Relaxed structures: amorphous SiO2/HfO2 with an oxide layer of 75% Ag and 25% Sc

Each slab has the added oxide between SiO2 below and HfO2 above. Learned potentials melted, quenched and relaxed it. DFT then relaxed only its middle, for up to 12 steps.

A slab (Ag6Hf24O102Sc2Si24), relaxed in r2SCAN:
158
Lattice="10.5 0 0 0 10.5 0 0 0 29" pbc="T T F"
O 1.71 0.561 5.449
O 2.025 3.406 5.577
O 2.77 6.049 5.839
O 9.518 6.581 5.829
O 8.828 3.955 5.888
O 10.242 9.147 5.923
O 4.935 7.755 5.952
O 2.35 8.626 5.957
Si 1.447 2 6.17
O 10.325 1.927 6.293
Si 1.227 9.735 6.293
O 7.623 1.511 6.398
Si 3.375 7.465 6.408
O 7.717 8.217 6.504
Si 2.111 4.739 6.553
Si 9.323 7.994 6.612
Si 8.882 2.516 6.665
Si 9.522 5.212 6.672
Si 6.15 8.318 6.924
O 5.924 9.937 7.016
O 0.576 4.932 7.051
Si 6.875 0.625 7.564
O 2.175 1.933 7.628
O 3.033 4.495 7.849
O 1.116 10.161 7.882
O 8.635 5.38 8.039
O 3.365 7.484 8.033
O 9.944 7.774 8.118
O 8.842 2.826 8.263
O 5.944 7.46 8.304
O 8.086 10.448 8.409
O 5.98 1.523 8.556
Si 1.67 0.915 8.78
Si 8.258 4.146 9.015
Si 4.543 7.228 9.122
O 6.67 3.954 9.238
Si 3.335 4.456 9.41
Si 5.741 2.705 9.621
O 0.754 1.927 9.729
O 4.206 3.121 9.655
Si 10.444 7.974 9.667
O 4.231 5.758 9.751
O 2.625 0.26 9.976
O 1.433 7.676 10.048
Si 8.449 10.144 9.952
O 9.91 9.485 10.095
O 1.982 4.278 10.279
O 8.757 4.569 10.462
O 4.864 8.088 10.46
O 7.329 9.117 10.515
O 9.476 7.06 10.682
O 8.462 1.027 10.786
Si 1.308 2.933 10.912
O 6.161 2.292 11.108
Si 6.308 8.084 11.225
Si 8.514 5.939 11.298
O 7.019 6.605 11.342
Si 2.826 0.582 11.597
O 2.46 2.154 11.747
Si 7.448 1.693 11.855
O 0.165 3.397 11.936
O 4.362 0.244 11.991
Ag 2.125 7.696 12.058
Ag 9.547 8.383 12.639
O 8.181 2.834 12.696
O 5.943 8.672 12.682
O 1.889 10.35 12.722
O 6.902 0.557 12.821
O 8.965 5.354 12.757
Si 9.473 3.771 12.948
Si 5.511 10.242 13.017
O 2.761 8.356 14.159
Si 1.776 9.664 14.234
O 8.146 7.806 14.431
O 0.248 9.104 14.371
O 9.889 3.582 14.477
O 5.273 10.195 14.564
Ag 7.19 5.715 14.712
O 5.238 6.887 15.072
Ag 0.653 5.136 15.172
Sc 6.427 8.661 15.232
O 2.078 0.03 15.561
Hf 9.526 8.31 15.816
Ag 8.34 3.423 15.881
Hf 3.655 7.576 15.88
O 1.988 6.352 16.206
O 8.002 9.522 16.358
O 4.954 8.975 16.698
O 9.555 6.619 16.765
O 0.031 9.472 17.305
O 7.134 3.933 17.537
Hf 1.697 0.283 17.569
O 3.589 1.28 17.657
O 10.453 1.526 17.654
O 3.6 4.083 17.719
O 6.961 6.545 17.729
O 3.896 6.638 17.732
O 6.929 1.072 17.758
Hf 8.825 0.128 17.943
O 0.124 4.449 17.894
Hf 5.151 0.046 17.99
Hf 2.022 5.29 18.015
Sc 5.378 5.169 18.109
Hf 8.708 5.335 18.099
O 2.753 9.24 18.304
O 8.347 9.151 19.087
Ag 0.198 8.221 19.248
Hf 3.568 2.64 19.256
Hf 7.062 2.567 19.273
Hf 0.087 2.777 19.292
O 5.386 9.024 19.31
Hf 7.034 7.735 19.351
Hf 3.685 7.811 19.35
O 5.385 3.704 19.488
O 8.753 3.736 19.481
O 1.876 3.764 19.542
O 1.75 1.212 19.575
O 2.006 6.541 19.614
O 5.231 1.199 19.74
O 8.789 1.244 19.702
O 8.662 6.437 19.741
O 5.307 6.448 19.803
O 0.038 2.378 21.398
O 3.544 2.374 21.404
O 7.044 2.381 21.409
O 0.043 7.624 21.394
O 3.553 7.623 21.399
O 7.059 7.63 21.403
O 0.048 5.096 21.596
O 3.549 5.095 21.6
O 7.048 5.102 21.606
O 3.551 10.347 21.591
O 0.046 10.351 21.588
O 7.049 10.351 21.598
Hf 1.797 0.963 21.877
Hf 5.299 0.966 21.89
Hf 8.797 0.97 21.883
Hf 1.798 6.209 21.881
Hf 5.299 6.214 21.888
Hf 8.801 6.217 21.885
Hf 0.044 3.626 22.987
Hf 3.545 3.624 22.991
Hf 7.046 3.631 22.996
Hf 0.049 8.878 22.978
Hf 3.55 8.877 22.982
Hf 7.054 8.879 22.988
O 1.799 7.581 23.347
O 1.79 2.329 23.352
O 5.292 2.332 23.365
O 8.797 2.336 23.361
O 1.796 4.772 23.415
O 5.293 4.775 23.42
O 8.798 4.78 23.416
O 5.304 7.582 23.358
O 8.809 7.585 23.36
O 1.8 10.023 23.402
O 5.299 10.023 23.412
O 8.802 10.029 23.41

A slab (Ag6Hf24O102Sc2Si24), relaxed in r2SCAN:
158
Lattice="10.5 0 0 0 10.5 0 0 0 28" pbc="T T F"
O 8.546 9.016 5.029
O 9.991 1.163 5.226
O 8.214 6.169 5.259
O 1.482 3.083 5.654
O 9.409 3.753 5.672
Si 7.879 7.685 5.793
Si 9.007 10.452 5.781
O 6.736 4.058 5.855
O 2.165 5.665 5.938
O 6.249 7.796 5.948
O 7.59 0.715 5.997
Si 10.462 2.546 6.015
Si 8.198 4.75 6.101
O 3.49 7.952 6.241
O 4.088 3.887 6.275
Si 2.477 4.132 6.422
O 5.176 10.099 6.464
Si 4.969 8.501 6.686
Si 2.273 7.023 6.836
Si 5.566 3.624 6.903
O 0.841 7.789 6.885
Si 6.334 0.602 7.016
O 9.816 9.944 7.106
O 5.664 2.043 7.216
O 8.616 7.689 7.23
O 10.492 2.224 7.598
Si 10.016 8.405 7.606
O 8.33 4.993 7.718
O 2.137 4.033 8.007
O 5.89 4.426 8.302
O 4.992 8.235 8.275
O 6.987 0.029 8.381
O 2.608 6.528 8.361
Si 7.31 4.896 8.982
Si 0.11 1.634 9.074
Si 2.475 5.131 9.132
O 1.176 0.409 9.173
O 10.104 8.256 9.194
O 9.1 1.241 9.433
Si 7.731 0.493 9.771
O 3.837 4.626 9.826
O 2.901 8.962 9.806
O 7.904 3.749 9.925
O 6.626 6.034 9.902
Si 4.414 8.331 9.853
O 0.542 2.757 10.125
O 1.301 5.265 10.198
Si 5.145 5.411 10.405
Si 1.879 10.097 10.422
O 6.794 1.542 10.642
O 4.413 6.864 10.631
O 8.276 9.7 10.595
Si 9.606 8.74 10.652
O 5.315 9.208 10.911
Si 7.03 3.091 11.129
Si 0.728 4.034 11.077
O 0.497 9.446 11.214
O 5.691 4.071 11.286
O 2.606 0.513 11.485
O 9.098 7.503 11.547
O 9.849 4.603 11.65
Ag 3.799 2.377 11.771
O 1.736 3.627 12.237
O 7.848 3.159 12.512
Si 5.575 9.034 12.541
O 6.673 7.822 12.759
Si 8.957 4.29 12.948
Si 8.202 7.267 12.904
Ag 0.907 0.417 13.077
O 8.136 5.666 13.237
O 6.191 10.393 13.195
O 4.169 8.785 13.366
O 3.876 3.894 13.947
O 9.939 3.735 14.112
O 9.035 7.939 14.109
Sc 1.935 3.501 14.152
Ag 3.281 6.77 14.255
O 2.395 1.386 14.442
Ag 0.327 6.732 14.395
Ag 9.229 9.963 14.416
O 8.37 1.377 14.638
Hf 3.392 10.136 14.828
Hf 6.583 0.607 15.01
O 1.821 9.006 15.118
O 5.137 1.903 15.157
O 1.714 5.237 15.172
Si 4.651 3.469 15.285
O 5.901 4.402 15.634
Sc 9.424 2.624 15.728
O 5.346 9.625 15.762
O 3.567 3.554 16.565
Ag 1.676 1.738 16.719
O 8.219 3.792 16.844
O 7.612 10.338 16.756
O 10.035 1.072 16.948
O 5.483 6.937 16.896
O 0.324 7.06 16.915
O 8.008 7.051 16.926
O 3.035 10.308 16.879
O 2.825 7.058 17.001
O 0.358 3.609 17.095
Hf 6.806 5.336 17.131
Hf 1.446 5.373 17.214
Hf 6.592 8.615 17.166
Hf 1.609 8.706 17.164
Hf 8.97 0.135 18.286
O 5.274 1.712 18.272
O 10.402 9.089 18.255
Hf 4.159 6.923 18.449
Hf 9.396 7.192 18.416
Hf 4.112 0.13 18.544
Hf 4.164 3.332 18.511
Hf 9.34 3.768 18.528
O 5.334 5.031 18.5
O 5.216 8.872 18.576
O 2.782 5.218 18.841
O 0.015 5.464 18.759
O 7.999 5.329 18.924
O 2.688 8.775 18.947
O 7.919 8.779 18.888
O 2.788 1.799 18.974
O 8.34 1.918 18.991
O 3.929 0.062 20.586
O 9.181 0.064 20.595
O 3.927 3.566 20.588
O 9.178 3.567 20.595
O 3.929 7.064 20.586
O 9.18 7.063 20.593
O 1.401 0.069 20.786
O 6.653 0.071 20.785
O 1.399 3.569 20.783
O 6.652 3.57 20.786
O 1.402 7.068 20.785
O 6.654 7.07 20.788
Hf 2.515 1.82 21.07
Hf 7.767 1.82 21.078
Hf 2.516 5.319 21.071
Hf 7.768 5.32 21.08
Hf 2.517 8.819 21.071
Hf 7.769 8.82 21.079
Hf 5.18 0.068 22.171
Hf 10.433 0.068 22.178
Hf 5.18 3.568 22.172
Hf 10.433 3.568 22.177
Hf 5.18 7.069 22.173
Hf 10.432 7.068 22.177
O 3.885 1.817 22.541
O 3.887 5.32 22.543
O 3.887 8.816 22.544
O 1.078 1.82 22.599
O 6.326 1.819 22.599
O 9.137 1.82 22.551
O 1.08 5.318 22.597
O 6.327 5.318 22.6
O 9.138 5.32 22.553
O 1.079 8.82 22.598
O 6.327 8.821 22.599
O 9.139 8.816 22.552

A slab (Ag6Hf24O102Sc2Si24), relaxed in r2SCAN:
158
Lattice="10.5 0 0 0 10.5 0 0 0 29" pbc="T T F"
O 1.194 2.421 5.348
O 9.444 0.815 5.708
O 1.853 4.984 5.731
O 3.773 2.955 5.774
O 1.628 7.661 5.826
O 5.391 8.342 5.982
O 7.312 9.922 6.007
O 5.031 0.62 6.122
Si 2.246 3.444 6.066
O 3.962 6.274 6.052
O 1.341 10.381 6.127
Si 0.433 1.247 6.17
O 9.752 8.802 6.297
Si 2.404 6.354 6.421
O 6.418 5.698 6.553
Si 0.856 8.887 6.565
Si 5.823 9.786 6.596
Si 8.786 10.09 6.56
Si 4.861 2.137 6.681
O 6.269 3.005 6.693
Si 5.295 6.881 6.696
Si 6.443 4.4 7.545
O 0.125 1.775 7.674
O 2.088 3.343 7.665
O 2.34 6.485 8.05
O 4.353 1.982 8.232
O 1.108 8.76 8.162
O 5.719 9.681 8.225
O 8.699 10.322 8.175
O 5.27 7.155 8.298
O 5.158 4.375 8.541
O 7.704 4.504 8.576
Si 0.986 2.712 8.653
Si 1.553 7.498 9.064
Si 5.941 8.342 9.153
O 0.121 3.906 9.301
Si 4.552 3.115 9.357
O 7.535 8.333 9.479
Si 8.255 9.812 9.647
O 0.334 6.617 9.663
O 1.52 1.752 9.813
O 3.23 3.742 10.026
O 7.211 0.396 10.225
Si 7.771 4.399 10.236
Si 0.155 5.154 10.322
O 2.449 8.057 10.262
O 5.423 2.394 10.514
O 5.139 8.527 10.518
O 7.959 2.854 10.687
O 9.423 9.579 10.739
O 9.093 5.203 10.83
O 6.447 5.009 10.947
Si 6.824 1.738 11.027
O 2.697 0.045 11.316
Si 1.717 1.323 11.339
O 1.364 4.923 11.412
Si 2.774 4.083 11.53
Si 2.395 8.968 11.603
O 0.309 0.906 12.011
Si 5.1 8.324 12.12
O 2.357 2.607 12.177
O 0.916 8.848 12.234
Si 10.154 9.897 12.173
O 4.024 4.774 12.265
Ag 8.72 7.04 12.339
Si 5.624 5.264 12.372
O 5.617 6.874 12.489
O 6.728 1.403 12.588
O 3.551 8.454 12.592
O 6.079 9.375 12.813
O 9.274 9.762 13.489
Si 6.088 0.295 13.631
O 6.388 4.729 13.627
O 4.61 0.706 14.079
Ag 2.366 1.795 14.302
O 8.716 7.016 14.44
O 7.071 0.029 14.894
Ag 0.18 10.488 14.941
Sc 7.32 5.78 15.176
Ag 7.701 2.064 15.293
Sc 8.171 8.77 15.288
Ag 4.68 2.156 15.832
Ag 4.147 9.767 15.783
O 1.889 0.542 15.913
O 6.727 7.567 15.933
O 7.458 4.009 15.991
O 8.37 9.326 17.353
O 3.132 2.448 17.619
O 8.307 5.856 17.632
O 3.137 9.086 17.625
O 3.061 5.756 17.731
O 8.341 2.149 17.774
O 5.853 2.198 17.757
O 0.629 2.324 17.814
O 5.831 5.716 17.789
O 0.594 5.771 17.787
O 0.637 9.213 17.765
O 5.854 9.342 17.84
Hf 1.832 0.552 17.924
Hf 7.179 4.025 17.99
Hf 7.014 7.493 18
Hf 7.123 0.502 18.156
Hf 1.874 4.05 18.191
Hf 1.895 7.477 18.166
Hf 9.669 5.812 19.213
Hf 9.745 9.256 19.222
O 3.327 0.525 19.328
Hf 9.727 2.244 19.262
Hf 4.46 2.293 19.267
Hf 4.461 5.741 19.27
Hf 4.431 9.256 19.275
O 8.613 4.042 19.429
O 8.548 7.609 19.399
O 8.549 0.399 19.542
O 3.287 4.015 19.612
O 3.282 7.505 19.601
O 0.576 0.51 19.668
O 0.582 4.027 19.749
O 5.824 3.974 19.695
O 0.572 7.515 19.732
O 5.796 7.504 19.69
O 5.833 0.547 19.751
O 4.671 2.263 21.395
O 9.921 2.265 21.393
O 4.67 5.766 21.394
O 9.92 5.767 21.392
O 4.67 9.264 21.392
O 9.92 9.267 21.392
O 1.949 2.258 21.589
O 7.198 2.259 21.59
O 1.948 5.756 21.589
O 7.199 5.757 21.591
O 1.948 9.258 21.589
O 7.198 9.258 21.588
Hf 0.835 0.508 21.878
Hf 6.085 0.507 21.877
Hf 0.836 4.008 21.877
Hf 6.086 4.009 21.878
Hf 0.836 7.508 21.875
Hf 6.086 7.508 21.877
Hf 3.421 2.257 22.979
Hf 8.672 2.258 22.979
Hf 3.421 5.757 22.978
Hf 8.672 5.758 22.977
Hf 3.422 9.256 22.977
Hf 8.671 9.258 22.978
O 4.717 0.509 23.349
O 9.967 4.013 23.348
O 9.967 7.513 23.348
O 2.276 0.507 23.403
O 7.526 0.508 23.402
O 9.967 0.513 23.351
O 2.275 4.006 23.404
O 4.716 4.012 23.35
O 7.526 4.008 23.406
O 2.276 7.506 23.401
O 4.717 7.512 23.35
O 7.527 7.508 23.403

A slab (Ag6Hf24O102Sc2Si24), relaxed in r2SCAN:
158
Lattice="10.5 0 0 0 10.5 0 0 0 29" pbc="T T F"
O 4.05 3.231 5.439
O 6.595 4.036 5.512
O 1.349 4.02 5.692
O 7.47 6.649 5.703
O 6.12 1.372 5.849
O 3.249 5.728 5.922
O 5.039 7.69 5.858
Si 5.555 2.891 6.024
O 9.084 4.483 6.111
O 6.96 9.418 6.059
Si 2.902 4.169 6.172
Si 7.578 5.099 6.276
Si 6.583 7.89 6.339
O 8.576 0.774 6.531
Si 0.034 3.964 6.676
Si 3.808 7.034 6.686
Si 7.029 0.372 6.785
O 2.605 8.134 6.796
O 0.534 10.145 7.028
O 0.008 2.388 7.064
Si 9.966 0.881 7.341
O 5.448 2.96 7.631
Si 1.488 8.949 7.682
O 2.979 3.756 7.763
O 6.995 5.216 7.812
O 0.316 5.029 7.868
O 6.71 7.757 7.963
O 4.504 6.445 8.06
O 0.514 7.755 8.238
O 6.599 0.377 8.41
Si 6.077 6.374 8.53
Si 4.164 3.02 8.588
O 2.411 9.719 8.768
O 9.461 0.794 8.87
Si 0.559 6.25 8.879
O 3.743 1.508 8.996
O 2.001 5.981 9.524
O 4.726 9.6 9.613
Si 3.428 0.068 9.655
Ag 8.289 4.336 9.773
Si 6.199 10.162 9.78
O 4.532 3.902 9.92
O 9.935 6.044 10.002
O 6.175 5.99 10.073
Ag 8.624 7.532 10.275
O 7.181 8.999 10.415
Si 9.716 1.167 10.47
O 9.174 2.623 10.782
Si 4.972 5.166 10.863
O 0.768 0.979 10.955
O 6.433 0.587 11.132
Si 2.247 6.206 11.119
O 3.154 0.344 11.212
O 3.862 6.271 11.15
O 9.022 0.041 11.429
O 1.647 7.712 11.413
Ag 0.047 3.943 11.713
Si 7.549 10.015 11.719
Si 1.854 0.656 12.115
O 1.685 5.126 12.148
O 5.595 4.753 12.254
Si 1.572 8.127 12.968
O 7.387 9.245 13.078
O 1.753 9.775 13.059
O 1.939 1.637 13.379
O 0.041 7.973 13.549
Si 6.086 5.274 13.724
O 6.806 6.757 13.688
O 2.676 7.387 13.802
O 7.205 4.124 13.928
Ag 1.957 3.695 14.279
Ag 10.4 5.605 14.287
Si 7.206 8.197 14.341
O 9.79 0.044 14.422
O 4.844 5.247 14.763
Si 10.033 8.987 14.785
O 4.09 0.715 14.946
Hf 2.117 0.235 15.092
O 9.529 3.613 15.066
O 8.638 8.21 15.154
Si 7.948 3.864 15.343
O 6.069 8.797 15.263
Sc 3.388 6.529 15.435
Ag 4.415 2.991 15.566
Sc 9.597 1.603 15.659
O 7.514 2.332 15.835
O 1.794 5.337 15.802
O 0.845 9.076 15.774
O 1.078 1.554 16.064
O 3.428 8.54 16.119
O 7.465 5.125 16.23
Hf 4.845 9.972 16.276
O 2.897 0.134 17.164
O 8.97 0.685 17.391
O 3.04 3.411 17.626
O 3.246 6.523 17.563
O 5.897 0.322 17.677
Hf 2.087 8.637 17.741
Hf 7.223 1.755 17.829
O 0.575 3.374 17.777
Hf 1.696 5.106 17.858
O 5.772 3.228 17.986
O 8.325 3.546 18.039
O 0.636 7.156 17.967
Hf 1.767 1.642 18.144
O 5.991 6.942 18.096
Hf 6.848 5.094 18.172
O 0.847 10.029 18.518
Hf 4.391 6.778 19.237
Hf 9.582 0.041 19.251
Hf 9.782 3.437 19.317
Hf 4.205 3.466 19.281
Hf 9.712 6.89 19.376
O 0.319 5.179 19.506
O 3.096 8.416 19.48
O 0.283 1.696 19.594
O 8.257 5.524 19.606
O 8.775 8.68 19.623
O 8.135 1.579 19.723
O 3.056 1.832 19.712
O 2.965 5.128 19.671
O 5.471 5.054 19.683
O 4.238 3.442 21.402
O 9.487 3.444 21.397
O 4.235 6.941 21.396
O 9.485 6.942 21.39
O 4.24 10.446 21.401
O 9.489 10.447 21.395
O 1.708 3.443 21.596
O 6.957 3.441 21.595
O 1.704 6.944 21.585
O 6.955 6.942 21.584
O 1.71 10.446 21.596
O 6.957 10.442 21.592
Hf 2.824 1.695 21.886
Hf 8.073 1.692 21.879
Hf 2.821 5.195 21.88
Hf 8.071 5.193 21.874
Hf 2.821 8.692 21.877
Hf 8.071 8.692 21.872
Hf 0.233 3.443 22.985
Hf 5.485 3.442 22.987
Hf 0.232 6.943 22.977
Hf 5.485 6.94 22.98
Hf 0.235 10.442 22.983
Hf 5.486 10.44 22.986
O 9.437 8.694 23.347
O 1.378 1.694 23.41
O 4.187 1.696 23.366
O 6.63 1.69 23.406
O 9.436 1.695 23.357
O 1.377 5.196 23.404
O 4.186 5.196 23.357
O 6.63 5.194 23.401
O 9.434 5.198 23.353
O 1.379 8.69 23.402
O 4.188 8.691 23.352
O 6.631 8.688 23.402

A slab (Ag6Hf24O102Sc2Si24), relaxed in r2SCAN:
158
Lattice="10.5 0 0 0 10.5 0 0 0 29" pbc="T T F"
O 5.556 5.339 5.498
O 2.915 6.08 5.525
O 3.831 10.454 5.538
O 4.749 7.971 5.619
O 6.627 9.704 5.641
O 1.243 9.675 5.772
Si 4.431 6.442 6.004
O 9.223 9.119 6.04
O 7.293 3.114 6.05
Si 5.069 9.499 6.077
O 1.045 4.351 6.159
O 0.517 7.113 6.157
Si 2.395 0.167 6.336
O 1.891 1.73 6.391
Si 1.555 5.878 6.415
O 9.864 2.401 6.462
Si 6.113 4.17 6.497
Si 0.204 8.68 6.549
Si 7.862 9.688 6.718
Si 0.844 2.901 6.895
Si 8.362 2.306 7.028
O 4.822 3.277 6.969
O 8.015 0.734 7.207
O 4.457 6.346 7.618
O 5.171 9.845 7.676
O 6.718 4.893 7.835
O 2.683 10.059 7.822
O 7.599 8.615 7.933
O 1.917 5.953 7.996
O 0.293 8.938 8.156
Si 4.509 2.993 8.549
O 8.348 3.036 8.499
O 0.941 3.118 8.509
O 3.85 1.557 8.748
Si 3.371 5.82 8.681
Si 4.021 10.445 8.658
Si 7.117 3.914 9.079
O 3.652 4.265 9.098
O 5.884 2.929 9.398
Si 7.554 8.439 9.521
Si 10.332 9.326 9.632
O 9.598 0.253 9.773
O 3.467 6.721 10.004
O 6.788 7.115 9.966
Si 0.999 2.727 10.127
O 9.136 8.265 10.053
O 6.75 9.702 10.135
O 3.694 9.921 10.131
O 1.75 1.286 10.439
O 7.526 4.702 10.428
O 1.124 9.236 10.606
O 9.982 2.583 10.736
Si 2.306 10.339 10.921
O 1.732 3.862 10.998
Si 9.315 1.164 11.121
Si 6.842 5.992 11.13
O 7.707 1.179 11.472
Si 3.96 6.57 11.548
Ag 10.217 6.84 11.505
O 5.333 5.683 11.588
Si 6.849 10.297 11.645
O 4.307 8.028 12.123
O 10.024 0.501 12.4
O 2.806 5.842 12.373
O 7.766 6.523 12.358
O 7.771 9.214 12.444
O 5.436 10.421 12.391
Si 1.746 4.594 12.487
O 2.795 10.191 12.456
O 0.281 5.225 12.738
Si 4.205 9.442 12.919
Si 7.836 7.816 13.379
O 2.234 3.672 13.702
O 9.316 8.094 14
Ag 9.421 4.454 14.11
Hf 9.455 10.131 14.101
O 6.668 7.844 14.424
Ag 1.284 1.998 14.476
O 4.248 9.237 14.497
O 7.804 0.382 14.846
O 0.399 0.236 15.199
Ag 2.308 9.771 15.294
O 8.134 3.734 15.532
Sc 6.261 9.394 15.623
Ag 1.359 4.565 15.712
Sc 6.987 2.091 15.819
O 5.408 0.715 15.909
O 0.184 2.97 17.149
O 7.698 8.974 17.128
Ag 9.507 0.435 17.213
O 2.633 5.768 17.341
O 0.037 8.812 17.28
O 5.146 9.067 17.349
O 5.422 2.679 17.388
Hf 8.95 4.101 17.418
O 10.328 5.809 17.373
O 7.823 5.893 17.354
Hf 4.163 0.635 17.473
O 8.027 2.139 17.469
O 5.075 5.829 17.564
O 2.836 2.149 17.714
Hf 9.039 7.494 17.756
O 2.742 9.645 17.784
Hf 3.902 4.088 17.933
Hf 3.844 7.503 17.903
Hf 1.089 2.498 18.854
Hf 1.16 5.774 18.928
Hf 1.095 9.191 18.896
Hf 6.6 9.274 18.944
Hf 6.67 2.226 19.028
Hf 6.549 5.797 18.967
O 7.642 4.047 19.068
O 2.378 4.109 19.25
O 2.34 7.502 19.191
O 7.58 0.431 19.278
O 0.403 0.595 19.309
O 5.045 0.604 19.264
O 7.669 7.563 19.3
O 10.325 4.086 19.423
O 10.315 7.5 19.442
O 5.11 4.097 19.498
O 5.09 7.571 19.452
O 1.02 2.308 21.093
O 6.27 2.308 21.091
O 1.021 5.808 21.096
O 6.271 5.81 21.093
O 1.024 9.303 21.098
O 6.272 9.306 21.094
O 3.743 2.316 21.287
O 8.993 2.307 21.286
O 3.742 5.819 21.289
O 8.994 5.811 21.29
O 3.743 9.313 21.289
O 8.995 9.307 21.289
Hf 4.858 0.564 21.575
Hf 10.109 0.558 21.576
Hf 4.858 4.067 21.575
Hf 10.108 4.059 21.576
Hf 4.861 7.565 21.578
Hf 10.112 7.559 21.581
Hf 2.273 2.314 22.677
Hf 7.521 2.307 22.676
Hf 2.273 5.815 22.681
Hf 7.524 5.809 22.678
Hf 2.276 9.312 22.682
Hf 7.524 9.307 22.678
O 6.226 0.562 23.05
O 6.227 4.063 23.05
O 0.977 0.564 23.051
O 3.419 0.566 23.1
O 8.668 0.558 23.1
O 0.977 4.064 23.051
O 3.419 4.066 23.102
O 8.668 4.056 23.099
O 0.982 7.559 23.057
O 3.425 7.566 23.108
O 6.231 7.56 23.052
O 8.673 7.56 23.106

A slab (Ag6Hf24O102Sc2Si24), relaxed in r2SCAN:
158
Lattice="10.5 0 0 0 10.5 0 0 0 28" pbc="T T F"
O 7.792 6.409 5.109
O 9.318 0.576 5.222
O 5.131 6.697 5.217
O 0.735 9.336 5.246
O 4.4 3.028 5.299
O 6.5 4.325 5.262
O 9.634 3.344 5.393
O 7.236 1.981 5.547
O 1.735 3.892 5.484
O 2.828 7.731 5.506
O 10.344 5.91 5.6
Si 6.416 5.857 5.683
Si 8.843 1.992 5.882
Si 5.953 2.95 5.864
O 9.013 8.357 5.862
Si 0.259 4.372 6.003
Si 9.833 9.723 5.959
Si 9.035 6.769 6.064
Si 2.049 9.017 6.104
Si 3.193 3.701 6.212
O 2.794 10.474 6.211
Si 3.943 6.858 6.319
O 3.531 5.275 6.693
O 3.059 2.506 7.334
O 6.294 5.914 7.313
O 9.304 1.963 7.452
O 5.747 2.725 7.453
Si 2.815 0.906 7.564
O 0.318 4.396 7.63
O 8.743 6.346 7.637
O 4.352 7.884 7.556
O 1.593 8.544 7.586
O 9.842 10.011 7.559
Si 10.226 0.905 8.286
O 1.346 0.961 8.255
O 3.918 0.04 8.449
Si 7.461 5.685 8.415
O 7.516 4.09 8.732
Si 4.333 9.003 8.767
Si 6.144 3.128 8.95
O 1.533 6.412 8.931
Si 0.897 4.937 9.049
Si 1.739 7.985 9.099
O 5.737 9.396 9.502
O 4.888 3.914 9.603
O 2.095 3.986 9.566
O 6.324 1.709 9.716
O 3.21 8.348 9.73
O 9.833 1.058 9.831
O 7.666 6.245 9.928
O 10.133 5.063 10.075
O 0.695 8.676 10.096
Si 6.154 0.252 10.415
Si 3.478 3.994 10.475
O 7.701 10.331 10.716
Si 8.984 5.848 10.917
Ag 7.057 8.038 11.149
Si 9.086 0.549 11.153
O 3.51 5.366 11.282
O 3.359 2.674 11.416
O 9.436 7.343 11.381
Si 0.087 8.489 11.597
O 5.301 0.26 11.774
O 9.906 9.921 11.953
O 8.782 1.823 12.111
Ag 4.769 6.742 12.118
O 8.529 4.992 12.182
Ag 1.934 6.06 12.727
O 1.09 8.072 12.746
O 6.059 8.123 13.049
Ag 10.287 4.264 13.133
Hf 3.04 2.373 13.325
Si 8.073 1.824 13.575
Ag 6.964 5.743 13.596
Hf 5.569 9.884 13.615
O 7.404 0.34 13.838
O 6.92 2.92 13.796
O 1.726 3.847 13.822
O 1.608 1.159 13.978
O 4.159 3.809 14.274
O 3.797 8.916 14.406
O 4.37 1.161 14.568
O 9.175 1.887 14.771
Ag 0.53 7.983 14.816
O 2.77 6.404 15.201
O 5.346 6.9 15.326
Si 3.86 7.569 15.336
Hf 5.714 3.191 15.405
Hf 0.46 1.247 15.549
Sc 2.607 4.416 15.55
O 5.934 9.86 15.731
Sc 7.771 0.213 15.945
O 6.636 4.842 16.003
O 9.723 10.051 16.048
Hf 3.91 10.361 16.15
O 1.127 3.035 16.378
O 1.875 10.437 16.505
O 6.933 2.018 16.63
Si 6.125 6.251 16.619
O 4.061 3.405 16.759
O 3.715 8.344 16.801
O 0.403 7.806 16.977
O 7.328 7.255 17.077
O 10.432 1.176 17.812
O 5.068 6.094 17.823
Hf 0.445 9.664 17.77
O 4.255 0.737 17.872
O 10.286 5.037 18.017
O 7.594 10.443 18.081
Hf 0.332 3.13 18.261
Hf 3.934 2.511 18.519
O 2.347 6.019 18.506
Hf 7.388 1.932 18.613
Hf 0.519 6.705 18.616
Hf 3.751 7.376 18.625
Hf 7.402 8.51 18.563
O 1.953 8.64 19.04
O 5.76 3.049 19.093
O 8.916 3.051 19.062
O 2.131 3.177 19.111
O 5.522 8.531 19.148
O 9.383 8.51 19.063
O 0.368 1.989 20.749
O 3.865 1.99 20.749
O 0.368 7.241 20.741
O 3.869 7.242 20.741
O 7.37 7.242 20.742
O 7.366 1.991 20.75
O 0.368 4.516 20.939
O 3.865 4.516 20.936
O 7.367 4.518 20.938
O 0.368 9.768 20.939
O 3.873 9.769 20.938
O 7.371 9.771 20.935
Hf 2.116 3.399 21.231
Hf 5.616 3.402 21.228
Hf 9.117 3.401 21.23
Hf 2.12 8.653 21.221
Hf 5.621 8.653 21.222
Hf 9.118 8.653 21.224
Hf 0.369 0.736 22.332
Hf 3.871 0.737 22.332
Hf 7.37 0.737 22.332
Hf 0.369 5.989 22.326
Hf 3.867 5.989 22.324
Hf 7.368 5.99 22.326
O 2.116 2.03 22.707
O 5.613 2.034 22.705
O 9.12 2.032 22.705
O 2.117 7.282 22.694
O 5.618 7.285 22.696
O 9.121 7.283 22.698
O 2.119 4.839 22.756
O 5.616 4.844 22.75
O 9.117 4.842 22.753
O 2.121 10.087 22.752
O 5.623 10.09 22.754
O 9.117 10.088 22.756
